Relaxed point defects in BaNiGe (Pnma)

Each is one defect in a periodic cell, named by the atoms that it adds and removes. Nearby atoms may have rearranged, and its site needn't be the most stable one. Unless it was free, the lattice is the bulk crystal's, which may come from another functional.

One interstitial Cl atom (Ba24ClGe24Ni24), relaxed in r2SCAN with the lattice free:
73
Lattice="12.0954 0 0.0662 0 12.5413 0 -5.9813 0 12.1359" pbc="T T T"
Ni 3.598 1.028 0.492
Ni 3.596 5.207 0.513
Ni 3.596 9.391 0.513
Ni 9.662 5.229 0.558
Ni 9.662 9.369 0.558
Ni 9.776 1.028 0.721
Ge 3.842 7.299 1.431
Ge 3.791 3.117 1.462
Ge 9.921 3.169 1.534
Ge 9.871 7.299 1.513
Ge 9.921 11.429 1.534
Ge 3.791 11.481 1.462
Ba 0.764 1.028 1.799
Ba 6.728 1.028 1.759
Ba 0.739 5.23 1.804
Ba 0.739 9.367 1.804
Ba 6.798 5.221 1.858
Ba 6.798 9.376 1.858
Ba 9.667 1.028 4.144
Ba 3.761 1.028 4.275
Ba 3.777 5.219 4.275
Ba 3.777 9.378 4.275
Ba 9.803 5.221 4.353
Ba 9.803 9.376 4.354
Ge 0.863 3.138 4.624
Ge 0.863 11.459 4.624
Ge 6.813 3.118 4.651
Ge 0.841 7.299 4.657
Ge 6.857 7.299 4.683
Ge 6.813 11.48 4.651
Ni 0.451 1.028 5.389
Ni 6.594 1.028 5.588
Ni 0.619 5.209 5.587
Ni 6.629 5.204 5.608
Ni 0.619 9.389 5.587
Ni 6.629 9.394 5.608
Ni -0.627 3.153 6.416
Ni -0.627 11.445 6.416
Ni 5.491 3.121 6.59
Ni -0.529 7.299 6.555
Ni 5.516 7.299 6.6
Ni 5.491 11.477 6.59
Ge -1.185 1.028 7.036
Ge 5.289 1.028 7.536
Ge -0.724 5.201 7.508
Ge -0.724 9.397 7.508
Ge 5.318 5.215 7.551
Ge 5.318 9.382 7.551
Ba -3.775 3.153 7.861
Ba 2.375 3.209 7.874
Ba -3.708 7.299 7.891
Ba 2.348 7.299 7.924
Ba -3.775 11.445 7.861
Ba 2.375 11.389 7.874
Cl 0.515 1.028 8.982
Ba -0.65 7.299 10.316
Ba 5.415 3.136 10.388
Ba -0.73 3.32 10.439
Ba 5.378 7.299 10.393
Ba -0.73 11.278 10.439
Ba 5.415 11.462 10.388
Ge -3.701 1.028 10.689
Ge -3.742 5.217 10.721
Ge -3.742 9.381 10.721
Ge 2.333 5.201 10.771
Ge 2.333 9.397 10.771
Ge 2.63 1.028 10.888
Ni -3.539 3.115 11.668
Ni -3.523 7.299 11.673
Ni 2.527 7.299 11.728
Ni -3.539 11.483 11.668
Ni 2.609 3.126 11.754
Ni 2.609 11.472 11.754
